Relaxed point defects in Ag6SrO4 (Pnna)

Each is one defect in a periodic cell, named by the atoms that it adds and removes. Nearby atoms may have rearranged, and its site needn't be the most stable one. Unless it was free, the lattice is the bulk crystal's, which may come from another functional.

O in place of one Sr atom (Ag48O33Sr7, charge +2), loosely relaxed in r2SCAN:
88
Lattice="-6.4974 0 8.9368 6.4974 0 8.9368 0 12.459 0" pbc="T T T"
O -0.441 4.87 0.625
O 0.682 11.139 1.604
Ag -1.363 7.827 2.03
Ag -1.208 10.988 2.511
Ag 1.378 1.016 2.738
O 0.553 7.5 2.897
O -0.352 1.321 3.794
Ag 0.355 9.131 4.121
Ag 2.677 3.19 4.153
O 2.76 11.87 4.284
Ag 3.148 6.089 4.412
Ag -0.062 6.174 4.407
Ag -0.412 3.191 4.688
Ag -2.714 9.24 4.843
O -3.539 1.54 5.2
O 0.044 10.733 5.363
Sr -1.621 0.035 5.555
O 3.107 1.822 5.625
O -0.647 4.865 5.938
O 3.678 7.398 5.938
O -2.676 7.532 6.008
Ag 1.851 11.116 6.243
Ag -4.638 10.915 6.435
Ag 1.331 1.569 6.608
Ag -2.59 3.273 6.576
Ag 3.95 3.465 6.77
Ag 1.285 4.724 6.839
Ag -4.608 7.778 6.823
Ag 1.816 7.685 6.858
Ag -0.505 9.304 6.862
O 3.681 11.244 7.246
O -2.733 11.058 7.311
O -0.568 1.265 7.437
Sr -1.634 6.221 7.854
Sr 4.803 6.344 7.897
O -3.593 4.809 8.144
O 2.833 4.882 8.272
O 0.241 7.753 8.28
Ag 3.639 9.57 8.447
Ag -0.528 2.981 8.598
Ag -2.867 9.426 8.559
Ag 6.063 3.024 8.696
Ag 3.152 0.071 8.825
Ag -3.224 12.359 8.822
Ag 0.127 0.015 8.954
Ag -6.389 0.007 9.05
Ag -3.659 3.02 9.174
Ag -6.103 9.558 9.217
Ag 2.771 3.091 9.323
Ag 0.512 9.483 9.429
O -0.334 4.759 9.671
O -3.084 7.742 9.709
O 3.484 7.876 9.654
Sr -4.938 6.134 10.008
Sr 1.588 6.3 10.053
O -3.588 1.279 10.288
O 2.722 1.347 10.432
O 0.647 11.214 10.543
Ag -1.587 11.015 10.732
Ag -1.959 4.691 10.981
Ag 4.582 4.742 10.987
Ag -1.499 7.787 11.036
Ag -4.082 9.462 11.117
Ag 0.608 3.197 11.173
Ag 2.75 9.498 11.15
Ag -1.8 1.504 11.328
Ag 4.654 1.537 11.286
O -3.876 4.794 11.797
O 2.668 4.976 11.87
O 0.421 7.567 11.853
Sr 1.651 0.066 12.348
O -2.855 10.884 12.615
O -0.247 1.575 12.692
O 3.584 11.001 12.677
Ag 0.37 9.32 12.915
Ag 2.801 3.245 12.976
Ag 3.214 6.225 13.441
Ag -0.121 6.3 13.415
Ag -2.777 9.06 13.666
Ag -0.461 3.329 13.775
O 0.24 11.033 14.059
Sr -1.607 0.171 14.501
O -0.662 5.009 14.967
Ag 1.416 1.559 15.541
Ag -0.65 9.405 15.529
Ag 1.293 4.797 15.749
O -0.437 1.3 16.487
O 0.212 7.853 17.003

O in place of one Sr atom (Ag48O33Sr7, charge -2), loosely relaxed in r2SCAN:
88
Lattice="-6.4974 0 8.9368 6.4974 0 8.9368 0 12.459 0" pbc="T T T"
O -0.396 4.89 0.583
O 0.461 11.092 1.336
Ag -1.351 7.703 1.988
Ag -1.316 10.964 2.426
Ag 1.158 1.361 2.552
O 0.535 7.306 2.816
O -0.438 1.331 3.817
Ag 0.519 8.976 3.974
Ag 2.743 3.22 4.116
Ag -3.196 6.133 4.439
Ag -0.055 6.079 4.384
Ag 3.169 6.15 4.361
Ag -0.418 3.178 4.732
Ag -2.744 9.153 4.742
O 0.219 10.616 5.123
O -3.454 1.372 5.155
O 3.059 1.689 5.448
Sr -1.392 12.386 5.658
O -2.562 7.464 5.937
O 3.763 7.47 5.857
O -0.613 4.849 5.98
Ag 1.971 10.84 6.137
Ag -4.557 10.922 6.486
Ag -2.532 3.141 6.628
Ag 3.934 3.262 6.74
Ag -4.523 7.719 6.712
Ag -0.675 9.222 6.693
Ag 1.334 1.702 6.77
Ag 1.344 4.696 6.81
Ag 1.868 7.706 6.77
O 3.763 11.195 7.174
O -2.635 10.991 7.359
O 0.801 11.947 7.407
O -0.958 1.548 7.502
Sr 4.852 6.277 7.795
Sr -1.574 6.245 7.877
O -3.564 4.844 8.067
O 2.909 4.83 8.227
O 0.361 7.735 8.235
Ag 3.722 9.542 8.409
Ag 6.099 3.066 8.607
Ag -0.523 3.156 8.691
Ag -2.799 9.376 8.663
Ag -3.241 12.322 8.841
Ag 3.226 12.456 8.811
Ag -0.278 0.251 9.028
Ag -3.745 3.086 9.134
Ag -6.025 9.388 9.13
Ag 2.736 3.008 9.245
Ag 0.522 9.574 9.243
O -2.891 7.577 9.623
O 3.556 7.825 9.562
O -0.256 4.889 9.769
Sr -4.86 6.172 9.919
Sr 1.689 6.304 9.993
O -3.668 1.347 10.235
O 2.671 1.285 10.391
O 0.547 11.329 10.378
Ag 4.625 4.68 10.958
Ag -1.351 7.778 10.994
Ag -1.908 4.737 11.051
Ag 2.712 9.428 11.057
Ag 4.611 1.482 11.236
Ag 0.706 3.224 11.208
Ag -1.34 10.943 11.245
Ag -1.838 1.522 11.25
Ag -4.342 11.031 11.493
O -3.878 4.838 11.771
O 2.67 4.854 11.83
O 0.615 7.582 11.819
Sr 1.681 0.032 12.302
O -0.253 1.528 12.613
O 3.528 10.929 12.624
O -2.757 11.038 12.792
Ag 2.864 3.16 13.034
Ag 0.539 9.296 12.954
Ag -0.01 6.298 13.344
Ag -2.756 9.158 13.615
Ag -0.491 3.286 13.71
O 0.334 11.042 14.071
Sr -1.601 0.132 14.412
O -0.618 4.999 14.866
Ag 1.466 1.524 15.462
Ag -0.604 9.368 15.491
Ag 1.367 4.732 15.613
O -0.477 1.406 16.287
O 0.318 7.691 16.921
Ag -0.002 0.074 17.79

O in place of one Sr atom (Ag48O33Sr7, charge -4), loosely relaxed in r2SCAN:
88
Lattice="-6.4974 0 8.9368 6.4974 0 8.9368 0 12.459 0" pbc="T T T"
O -0.302 4.881 0.63
O 0.723 11.19 1.5
Ag -1.24 7.622 1.966
Ag -1.24 11.015 2.317
Ag 1.009 1.616 2.511
O 0.731 7.442 2.76
Ag 1.361 11.515 3.627
O -0.679 1.564 3.667
Ag 0.159 8.969 4.023
Ag 2.793 3.356 4.132
Ag 0.149 6.156 4.311
Ag -0.556 3.343 4.662
Ag -3.055 9.211 4.794
O -3.545 1.361 5.167
O -1.003 10.054 5.291
O 3.193 1.848 5.444
Sr -1.415 12.369 5.507
O 1.033 12.12 5.63
O -0.476 4.981 5.916
O -2.726 7.386 5.946
O 3.959 7.514 5.891
Ag 1.339 1.725 6.511
Ag -4.586 11.028 6.508
Ag -2.546 2.964 6.664
Ag 1.938 10.577 6.734
Ag 4.084 3.306 6.795
Ag 1.466 4.717 6.756
Ag -4.614 7.726 6.778
Ag 2.062 7.661 6.825
Ag -0.386 8.958 6.853
O -0.711 1.459 7.341
O 4.204 11.115 7.392
O -2.726 11.172 7.44
Sr -1.552 6.193 7.804
Sr 4.944 6.263 7.839
O -3.501 4.792 8.054
O 2.978 4.85 8.253
O 0.475 7.635 8.288
Ag 3.856 9.451 8.534
Ag -0.43 3.072 8.568
Ag -2.766 9.442 8.595
Ag 6.153 3.033 8.683
Ag 3.318 12.385 8.819
Ag -3.307 0.009 8.905
Ag -0.134 0.125 8.874
Ag -6.459 0.058 8.96
Ag 2.67 2.986 9.158
Ag -3.69 3.1 9.19
Ag -5.881 9.477 9.295
Ag 0.598 9.486 9.347
O -2.811 7.588 9.485
O 3.581 7.687 9.614
O -0.243 4.794 9.687
Sr -4.775 6.222 9.887
Sr 1.689 6.212 10.026
O 2.459 1.229 10.244
O -3.721 1.422 10.359
O 0.495 11.268 10.374
Ag -1.357 7.774 10.949
Ag -1.851 4.737 11.037
Ag 4.674 4.659 10.974
Ag 4.405 1.539 11.081
Ag 2.811 9.279 11.087
Ag 0.663 3.107 11.155
Ag -1.881 1.528 11.333
Ag -1.393 10.952 11.257
O 2.698 4.814 11.812
O -3.814 4.957 11.772
O 0.59 7.551 11.809
O 3.464 10.957 12.344
Sr 1.605 12.444 12.267
O -0.27 1.504 12.658
O -2.842 11.019 12.695
Ag 2.8 3.143 13.047
Ag 0.537 9.271 13.001
Ag -3.193 6.263 13.287
Ag -0.024 6.277 13.342
Ag 3.23 6.108 13.368
Ag -2.702 9.221 13.639
Ag -0.438 3.279 13.717
O 0.329 11.078 14.071
Sr -1.735 0.039 14.406
O -0.58 4.984 14.896
Ag 1.374 1.504 15.487
Ag 1.424 4.687 15.599
Ag -0.549 9.455 15.606
O -0.541 1.372 16.366
O 0.329 7.749 17.106

O in place of one Sr atom (Ag48O33Sr7, charge +1, atomic moments summing to 0.9 μB), loosely relaxed in r2SCAN:
88
Lattice="-6.4974 0 8.9368 6.4974 0 8.9368 0 12.459 0" pbc="T T T"
O -0.439 4.871 0.624
O 0.682 11.133 1.6
Ag -1.366 7.815 2.049
Ag -1.214 10.992 2.503
Ag 1.368 1.015 2.745
O 0.565 7.502 2.888
O -0.364 1.329 3.794
Ag 0.385 9.135 4.121
Ag 2.675 3.19 4.153
O 2.769 11.898 4.27
Ag 3.155 6.096 4.407
Ag -0.06 6.178 4.403
Ag -0.425 3.199 4.691
Ag -2.73 9.238 4.837
O -3.538 1.532 5.202
O 0.052 10.737 5.358
Sr -1.611 0.023 5.551
O 3.096 1.82 5.626
O -0.65 4.872 5.942
O 3.681 7.402 5.942
O -2.68 7.528 6.018
Ag 1.871 11.083 6.252
Ag -4.65 10.922 6.44
Ag 1.327 1.58 6.64
Ag -2.577 3.259 6.586
Ag 3.971 3.46 6.763
Ag 1.286 4.728 6.838
Ag -4.615 7.779 6.816
Ag -0.525 9.293 6.85
Ag 1.814 7.687 6.858
O -2.739 11.061 7.31
O 3.711 11.239 7.251
O -0.595 1.274 7.438
Sr -1.635 6.223 7.852
Sr 4.798 6.345 7.901
O -3.591 4.805 8.149
O 2.834 4.88 8.27
O 0.243 7.744 8.286
Ag -2.868 9.421 8.549
Ag 3.639 9.563 8.454
Ag -0.531 2.985 8.603
Ag 6.064 3.022 8.701
Ag 3.185 0.056 8.839
Ag -3.233 12.349 8.83
Ag -6.395 0.005 9.05
Ag 0.109 0.023 8.955
Ag -3.66 3.014 9.177
Ag -6.103 9.554 9.212
Ag 2.762 3.082 9.307
Ag 0.526 9.492 9.404
O -0.332 4.764 9.672
O -3.079 7.734 9.699
O 3.487 7.867 9.661
Sr -4.938 6.134 10.008
Sr 1.59 6.303 10.05
O -3.592 1.274 10.294
O 2.71 1.346 10.427
O 0.656 11.214 10.534
Ag -1.576 10.986 10.738
Ag -1.957 4.69 10.983
Ag 4.586 4.737 10.994
Ag -1.496 7.79 11.031
Ag -4.08 9.47 11.111
Ag 2.747 9.502 11.149
Ag 0.619 3.196 11.172
Ag -1.805 1.502 11.336
Ag 4.643 1.547 11.283
O -3.877 4.794 11.792
O 0.426 7.569 11.847
O 2.662 4.972 11.866
Sr 1.649 0.066 12.343
O -2.847 10.9 12.617
O -0.249 1.575 12.697
O 3.579 11.012 12.673
Ag 0.368 9.323 12.914
Ag 2.796 3.25 12.99
Ag 3.224 6.236 13.427
Ag -0.127 6.306 13.413
Ag -2.792 9.063 13.664
Ag -0.454 3.336 13.773
O 0.232 11.042 14.057
Sr -1.611 0.177 14.506
O -0.659 5.016 14.972
Ag 1.418 1.552 15.545
Ag -0.658 9.41 15.527
Ag 1.3 4.793 15.748
O -0.442 1.303 16.484
O 0.208 7.848 16.998

O in place of one Sr atom (Ag48O33Sr7, charge -1, atomic moments summing to 0.9 μB), loosely relaxed in r2SCAN:
88
Lattice="-6.4974 0 8.9368 6.4974 0 8.9368 0 12.459 0" pbc="T T T"
O -0.385 4.89 0.604
O 0.472 11.093 1.328
Ag -1.341 7.716 1.999
Ag -1.312 10.962 2.406
Ag 1.142 1.37 2.532
O 0.554 7.357 2.821
O -0.452 1.36 3.802
Ag 0.523 9.017 3.996
Ag 2.716 3.179 4.172
Ag -3.195 6.143 4.442
Ag -0.046 6.124 4.381
Ag 3.181 6.128 4.382
Ag -0.46 3.227 4.676
Ag -2.75 9.161 4.742
O -3.474 1.385 5.154
O 0.244 10.622 5.209
O 2.996 1.665 5.559
Sr -1.465 12.368 5.579
O -2.558 7.474 5.939
O 3.764 7.472 5.857
O -0.595 4.87 5.96
Ag 2.013 10.819 6.174
Ag -4.56 10.926 6.499
Ag 1.179 1.745 6.55
Ag -2.552 3.153 6.612
Ag -4.516 7.713 6.722
Ag -0.683 9.179 6.695
Ag 3.999 3.276 6.752
Ag 1.337 4.693 6.809
Ag 1.884 7.703 6.783
O 3.802 11.16 7.186
O 1.007 12.166 7.323
O -0.834 1.567 7.404
O -2.622 11.012 7.366
Sr 4.852 6.272 7.817
Sr -1.585 6.238 7.884
O -3.564 4.826 8.061
O 2.891 4.814 8.215
O 0.368 7.712 8.231
Ag 3.739 9.512 8.429
Ag 6.115 3.063 8.636
Ag -0.539 3.154 8.682
Ag -2.797 9.384 8.663
Ag -3.211 12.333 8.849
Ag 3.305 12.42 8.851
Ag -0.257 0.217 8.98
Ag -3.737 3.078 9.135
Ag -6.013 9.382 9.13
Ag 2.745 3 9.24
Ag 0.5 9.535 9.252
O -2.896 7.582 9.618
O 3.55 7.809 9.592
O -0.281 4.869 9.784
Sr -4.849 6.161 9.952
Sr 1.677 6.286 10.013
O -3.673 1.342 10.237
O 2.655 1.275 10.373
O 0.533 11.298 10.354
Ag 4.633 4.689 10.973
Ag -1.369 7.764 11
Ag -1.921 4.707 11.077
Ag 2.707 9.43 11.065
Ag -1.845 1.507 11.247
Ag 4.602 1.486 11.208
Ag 0.707 3.198 11.191
Ag -1.371 10.936 11.223
Ag -4.342 11.04 11.498
O -3.881 4.793 11.817
O 2.677 4.86 11.836
O 0.59 7.581 11.827
Sr 1.664 0.023 12.286
O -0.27 1.523 12.613
O 3.549 10.95 12.632
O -2.766 11.046 12.807
Ag 0.524 9.3 12.949
Ag 2.853 3.161 13.018
Ag -0.03 6.295 13.357
Ag -2.771 9.168 13.631
Ag -0.487 3.289 13.695
O 0.332 11.04 14.073
Sr -1.597 0.128 14.42
O -0.638 4.981 14.875
Ag 1.446 1.529 15.461
Ag -0.587 9.356 15.492
Ag 1.347 4.734 15.63
O -0.494 1.416 16.296
O 0.317 7.688 16.917
Ag -0.015 0.076 17.791

O in place of one Sr atom (Ag48O33Sr7, charge -3, atomic moments summing to 0.9 μB), loosely relaxed in r2SCAN:
88
Lattice="-6.4974 0 8.9368 6.4974 0 8.9368 0 12.459 0" pbc="T T T"
O -0.36 4.903 0.585
O 0.419 11.108 1.352
Ag -1.337 7.709 2.008
Ag -1.342 10.964 2.451
Ag 1.114 1.393 2.634
O 0.576 7.34 2.807
O -0.456 1.353 3.923
Ag 2.826 3.337 4.029
Ag 0.495 9.003 3.987
Ag -3.144 6.117 4.445
Ag 0.041 6.106 4.388
Ag -0.37 3.174 4.85
Ag -2.74 9.133 4.753
O -3.524 1.365 5.086
O 0.1 10.59 5.178
O 3.161 1.808 5.33
Sr -1.426 12.414 5.749
O -2.533 7.434 5.949
O 3.833 7.518 5.875
O -0.495 4.893 5.995
Ag 1.896 10.797 6.259
Ag -4.596 10.907 6.479
Ag -2.629 3.156 6.571
Ag 3.989 3.316 6.705
Ag -4.514 7.725 6.689
Ag 1.901 7.718 6.747
Ag -0.667 9.155 6.705
Ag 1.536 1.774 6.847
Ag 1.402 4.702 6.889
O 3.809 11.177 7.197
O 0.683 12.325 7.27
O -2.701 10.939 7.363
O -1.616 1.42 7.753
Sr 4.883 6.301 7.803
Sr -1.551 6.199 7.876
O -3.579 4.865 8.059
O 0.391 7.672 8.228
O 2.982 4.83 8.261
Ag 3.716 9.532 8.436
Ag -0.648 3.004 8.617
Ag 6.114 3.072 8.612
Ag -2.794 9.346 8.669
Ag -3.359 12.315 8.832
Ag 3.263 12.443 8.813
Ag -0.431 0.19 9.092
Ag -3.795 3.097 9.138
Ag -6.032 9.411 9.135
Ag 0.548 9.514 9.217
Ag 2.826 2.994 9.254
O -0.153 4.759 9.64
O -2.822 7.549 9.626
O 3.568 7.796 9.573
Sr -4.837 6.214 9.892
Sr 1.703 6.271 10.005
O -3.78 1.357 10.255
O 2.717 1.27 10.396
O 0.627 11.238 10.357
Ag -1.801 4.732 10.965
Ag 4.661 4.701 10.955
Ag -1.305 7.765 11.017
Ag 0.673 3.068 11.087
Ag 2.697 9.392 11.072
Ag -1.915 1.508 11.244
Ag -1.277 10.924 11.23
Ag 4.63 1.476 11.302
Ag -4.363 11.052 11.488
O -3.756 4.962 11.707
O 2.718 4.872 11.826
O 0.668 7.569 11.839
Sr 1.663 12.457 12.271
O -0.266 1.505 12.571
O 3.493 10.9 12.629
O -2.731 11.062 12.72
Ag 2.802 3.155 12.985
Ag 0.541 9.281 12.988
Ag -3.206 6.251 13.247
Ag 0.009 6.289 13.353
Ag -0.457 3.286 13.649
Ag -2.746 9.198 13.596
O 0.313 11.052 14.062
Sr -1.637 0.12 14.397
O -0.632 4.982 14.856
Ag 1.414 1.512 15.416
Ag -0.651 9.387 15.51
Ag 1.355 4.733 15.609
O -0.51 1.417 16.284
O 0.352 7.703 16.937
Ag -0.021 0.091 17.795

Ag in place of one O atom (Ag49O31Sr8, charge +1), loosely relaxed in r2SCAN:
88
Lattice="-6.4974 0 8.9368 6.4974 0 8.9368 0 12.459 0" pbc="T T T"
O -0.314 4.721 0.778
O 0.496 11.199 1.528
Ag 0.578 3.063 2.169
Ag -1.318 7.832 2.253
Ag -1.445 11.017 2.339
Sr 1.593 12.451 3.397
O -0.307 1.533 3.697
Ag 1.854 7.139 3.812
Ag 0.202 9.238 3.94
Ag 2.681 3.301 4.04
Ag -0.651 6.581 4.548
Ag -0.476 3.305 4.781
Ag -2.743 9.187 4.819
O 2.93 1.536 5.136
O -3.547 1.491 5.212
O 0.315 11.012 5.195
Sr -1.624 0.001 5.534
O -0.596 4.958 6.004
O -2.69 7.455 5.991
O 4.049 7.579 6.107
Ag 1.339 1.516 6.526
Ag 1.918 10.961 6.534
Ag -4.608 10.938 6.567
Ag -2.58 3.079 6.682
Ag 3.795 3.133 6.653
Ag -0.509 9.349 6.653
Ag 1.347 4.772 6.778
Ag 2.022 7.742 6.791
Ag -4.628 7.768 6.815
O -0.586 1.302 7.392
O -2.66 11.125 7.373
O 3.836 11.153 7.405
Sr -1.589 6.22 7.894
Sr 4.915 6.231 8.001
O 2.951 4.741 8.143
O 0.354 7.734 8.114
O -3.511 4.688 8.176
Ag 5.97 3.004 8.54
Ag -0.467 2.997 8.577
Ag -2.718 9.431 8.554
Ag 3.75 9.468 8.616
Ag 0.001 0.01 8.939
Ag 6.448 0.019 8.901
Ag -3.236 12.406 8.931
Ag 3.228 12.455 8.941
Ag -3.704 2.93 9.28
Ag 2.745 2.989 9.266
Ag 0.504 9.484 9.254
Ag -6.062 9.45 9.363
O -0.308 4.76 9.681
O -2.93 7.699 9.706
O 3.636 7.689 9.69
Sr -4.81 6.105 9.787
Sr 1.646 6.248 9.934
O -3.823 1.247 10.468
O 2.629 1.306 10.473
O 0.579 11.159 10.48
Ag -1.908 4.779 11.05
Ag -1.294 7.766 11.041
Ag 4.583 4.748 11.103
Ag -3.872 9.344 11.12
Ag 0.589 3.13 11.166
Ag 2.599 9.33 11.172
Ag -1.901 1.5 11.317
Ag 4.558 1.533 11.314
Ag -1.368 10.948 11.285
O 2.579 4.915 11.83
O 0.687 7.602 11.821
O -3.847 5.113 11.912
Sr 1.599 0.012 12.346
O -3.005 10.891 12.608
O -0.312 1.528 12.685
O 3.513 10.964 12.69
Ag 2.726 3.24 13.052
Ag 0.484 9.26 13.063
Ag 3.072 6.193 13.412
Ag 0.174 6.321 13.416
Ag -2.724 9.154 13.726
Ag -0.495 3.294 13.768
Ag -2.578 5.717 13.768
O 0.265 10.988 14.184
Sr -1.662 0.008 14.462
O -0.559 5.028 14.938
Ag 1.342 1.514 15.494
Ag 1.44 4.664 15.651
Ag -0.634 9.317 15.659
O -0.612 1.317 16.288
O 0.368 7.685 17.223

Ag in place of one O atom (Ag49O31Sr8, charge +3), relaxed in r2SCAN:
88
Lattice="-6.4974 0 8.9368 6.4974 0 8.9368 0 12.459 0" pbc="T T T"
O -0.242 4.705 0.683
O 0.668 11.062 1.517
Ag -1.22 7.712 2.032
Ag 0.622 3.056 2.204
Ag -1.273 10.868 2.363
O 0.687 7.615 2.952
Sr 1.614 12.458 3.4
O -0.294 1.492 3.737
Ag 2.767 3.172 4.106
Ag 0.407 9.202 4.316
Ag -3.131 6.224 4.541
Ag 0.028 6.278 4.45
Ag 3.014 6.114 4.628
Ag -0.489 3.278 4.797
Ag -2.656 9.198 4.861
Ag 3.556 9.057 4.97
O -3.629 1.427 5.161
O 2.925 1.415 5.233
O 0.303 11.017 5.344
Sr -1.685 0.026 5.46
O -0.544 4.977 5.984
O -2.589 7.529 6.081
O 3.399 7.405 6.208
Ag 2.072 11.009 6.427
Ag 1.262 1.513 6.528
Ag -4.601 10.843 6.461
Ag -2.658 3.019 6.696
Ag 3.832 3.004 6.698
Ag -4.536 7.717 6.822
Ag 1.345 4.747 6.87
Ag 1.522 8.149 7.118
Ag -0.619 9.835 7.116
O -0.713 1.392 7.321
O 3.994 11.09 7.316
O -2.704 11.05 7.418
Sr 4.895 6.13 7.76
Sr -1.664 6.093 7.859
O 2.974 4.623 8.171
O -3.562 4.685 8.184
Ag 6.038 2.953 8.533
Ag 3.917 9.362 8.467
Ag -0.479 3.048 8.565
Ag -2.891 9.351 8.621
Ag -3.317 12.4 8.919
Ag 3.473 12.403 8.86
Ag -0.328 0.16 8.969
Ag 1.469 10.399 9.035
Ag -6.442 12.422 8.954
Ag -5.997 9.453 9.158
Ag -3.735 2.941 9.287
Ag 2.779 2.877 9.29
O 3.654 7.663 9.616
Ag -0.378 8.549 9.605
O -0.248 4.781 9.706
O -2.756 7.587 9.666
Sr -4.835 6.188 9.991
Sr 1.854 6.026 10.054
O 2.753 1.137 10.388
O -3.85 1.249 10.468
O 0.229 11.335 10.508
Ag 4.723 4.697 11.046
Ag 0.592 3.061 11.148
Ag -1.856 4.74 11.073
Ag 2.818 9.167 11.196
Ag -4.102 9.356 11.231
Ag -1.917 1.501 11.311
Ag 4.639 1.452 11.283
Ag -1.596 10.877 11.363
O 0.572 7.577 11.461
Ag -1.947 7.594 11.762
O -3.81 4.902 11.89
O 2.82 4.934 11.943
Sr 1.622 12.421 12.272
O 3.576 10.892 12.603
O -0.302 1.515 12.662
Ag 0.453 9.198 12.756
O -3.068 10.832 12.831
Ag 2.776 3.195 13.035
Ag 0.129 6.298 13.132
Ag -0.483 3.303 13.734
O 0.308 10.862 14.003
Sr -1.548 -0.001 14.39
O -0.455 5.105 14.743
Ag -0.507 9.248 15.426
Ag 1.302 1.456 15.469
Ag 1.407 4.758 15.681
O -0.604 1.224 16.351
O 0.264 7.725 16.98

Ag in place of one O atom (Ag49O31Sr8, charge -1), relaxed in r2SCAN:
88
Lattice="-6.4974 0 8.9368 6.4974 0 8.9368 0 12.459 0" pbc="T T T"
O -0.337 4.787 0.71
O 0.539 11.179 1.566
Ag 0.636 3.207 2.227
Ag -1.407 7.803 2.309
Ag -1.48 10.987 2.283
Sr 1.574 0.034 3.431
O -0.355 1.522 3.695
Ag 2.018 7.128 3.681
Ag 0.232 9.199 3.898
Ag 2.678 3.327 4.127
Ag -0.51 6.615 4.545
Ag -0.509 3.285 4.773
Ag -2.77 9.189 4.785
O -3.578 1.463 5.19
O 2.95 1.569 5.247
O 0.31 11.01 5.156
Sr -1.652 12.418 5.506
O -0.562 4.957 5.957
O -2.684 7.442 5.973
O 4.018 7.657 6.19
Ag 1.876 10.944 6.537
Ag 1.314 1.521 6.567
Ag -0.553 9.247 6.579
Ag -4.619 10.919 6.561
Ag -2.589 3.042 6.662
Ag 3.845 3.148 6.706
Ag 1.379 4.771 6.743
Ag 1.999 7.747 6.773
Ag -4.617 7.763 6.781
O -0.637 1.292 7.371
O -2.687 11.137 7.391
O 3.786 11.172 7.438
Sr -1.576 6.181 7.883
Sr 4.892 6.252 7.99
O -3.499 4.646 8.128
O 0.352 7.692 8.1
O 2.941 4.745 8.163
Ag -2.699 9.4 8.531
Ag -0.493 2.983 8.574
Ag 6 3.01 8.584
Ag 3.737 9.469 8.635
Ag 6.471 0.011 8.95
Ag -0.044 12.449 8.909
Ag 3.188 -0.001 8.968
Ag -3.261 12.38 8.968
Ag 0.438 9.453 9.226
Ag -3.713 2.91 9.261
Ag 2.712 2.997 9.281
Ag -6.083 9.448 9.358
O -2.818 7.606 9.492
O -0.359 4.731 9.694
Sr -4.776 6.153 9.7
O 3.613 7.67 9.68
Sr 1.582 6.265 9.931
O 0.546 11.145 10.441
O -3.835 1.246 10.483
O 2.593 1.314 10.489
Ag 4.583 4.749 11.057
Ag -3.9 9.445 11.106
Ag 0.55 3.161 11.175
Ag -1.981 4.676 11.166
Ag 2.526 9.297 11.168
Ag -1.923 1.524 11.35
Ag 4.552 1.547 11.28
Ag -1.407 10.99 11.268
Ag -1.784 7.59 11.544
O -4.173 4.89 11.732
O 0.641 7.688 11.684
O 2.572 4.891 11.795
Sr 1.557 12.451 12.334
O -0.322 1.534 12.711
O 3.481 10.991 12.668
O -2.951 11.104 12.672
Ag 2.716 3.222 13.032
Ag 0.38 9.282 12.99
Ag 3.138 6.169 13.375
Ag 0.253 6.391 13.354
Ag -2.465 5.779 13.74
Ag -2.781 9.255 13.737
Ag -0.496 3.316 13.78
O 0.254 10.989 14.186
Sr -1.675 0.002 14.491
O -0.511 5.073 14.923
Ag 1.331 1.5 15.498
Ag 1.459 4.683 15.62
Ag -0.649 9.272 15.619
O -0.602 1.309 16.346
O 0.346 7.712 17.167

Ag in place of one O atom (Ag49O31Sr8, charge -3), relaxed in r2SCAN:
88
Lattice="-6.4974 0 8.9368 6.4974 0 8.9368 0 12.459 0" pbc="T T T"
O -0.364 4.8 0.694
O 0.52 11.154 1.487
Ag 0.617 3.113 2.165
Ag -1.428 10.93 2.326
Ag -1.231 7.765 2.405
Sr 1.612 12.402 3.358
O -0.299 1.469 3.633
Ag 1.964 6.816 3.709
Ag 0.468 9.09 4.044
Ag 2.705 3.325 4.087
Ag -0.43 3.221 4.768
Ag -0.511 6.578 4.78
Ag -2.707 9.213 4.812
O 0.316 11.019 5.116
O -3.548 1.443 5.16
O 2.985 1.6 5.294
Sr -1.604 12.45 5.491
O -2.591 7.487 6.026
O -0.711 4.744 6.125
Ag 1.586 5.052 6.169
Ag 1.856 7.806 6.473
O 4.103 7.964 6.486
Ag 1.891 10.932 6.467
Ag 1.335 1.503 6.573
Ag -2.502 3.121 6.626
Ag -4.579 10.926 6.573
Ag 3.717 3.289 6.725
Ag -4.615 7.794 6.719
Ag -0.557 9.26 6.661
O -0.608 1.305 7.385
O -2.62 11.142 7.364
O 3.734 11.194 7.444
Sr -1.503 6.181 7.959
O -3.479 4.673 8.116
Sr 4.843 6.296 8.052
O 2.845 4.778 8.23
O 0.42 7.704 8.217
Ag 5.98 3.053 8.537
Ag -2.69 9.417 8.529
Ag -0.469 2.995 8.633
Ag 3.73 9.446 8.637
Ag -0.067 0.002 8.936
Ag 6.489 0.026 8.928
Ag -3.206 12.4 8.93
Ag 3.143 0.003 8.971
Ag -3.678 2.913 9.212
Ag 2.67 3.033 9.327
Ag -6.111 9.426 9.255
Ag 0.468 9.456 9.31
O -2.823 7.612 9.474
Sr -4.78 6.128 9.62
O -0.353 4.754 9.786
O 3.687 7.681 9.826
Sr 1.628 6.263 9.925
O -3.807 1.244 10.448
O 2.593 1.313 10.503
O 0.486 11.173 10.483
Ag -3.996 9.125 11.041
Ag 4.611 4.753 11.101
Ag 4.573 1.521 11.245
Ag -2.001 4.681 11.216
Ag 2.629 9.255 11.194
Ag 0.543 3.197 11.251
Ag -1.461 10.973 11.335
Ag -1.918 1.53 11.373
O -4.203 4.732 11.498
Ag -1.736 7.516 11.536
O 0.652 7.661 11.704
O 2.594 4.912 11.843
Sr 1.564 12.456 12.344
O -0.314 1.556 12.744
O 3.511 11.006 12.691
O -2.89 11.208 12.811
Ag 2.743 3.218 13.036
Ag 0.45 9.302 12.959
Ag 3.175 6.192 13.429
Ag 0.279 6.395 13.39
Ag -2.902 9.099 13.545
Ag -0.544 3.328 13.844
Ag -2.448 5.918 13.929
O 0.312 11.021 14.172
Sr -1.661 0.028 14.536
O -0.523 5.115 14.967
Ag 1.412 1.529 15.517
Ag 1.527 4.702 15.522
Ag -0.681 9.37 15.489
O -0.529 1.333 16.337
O 0.384 7.656 17.139
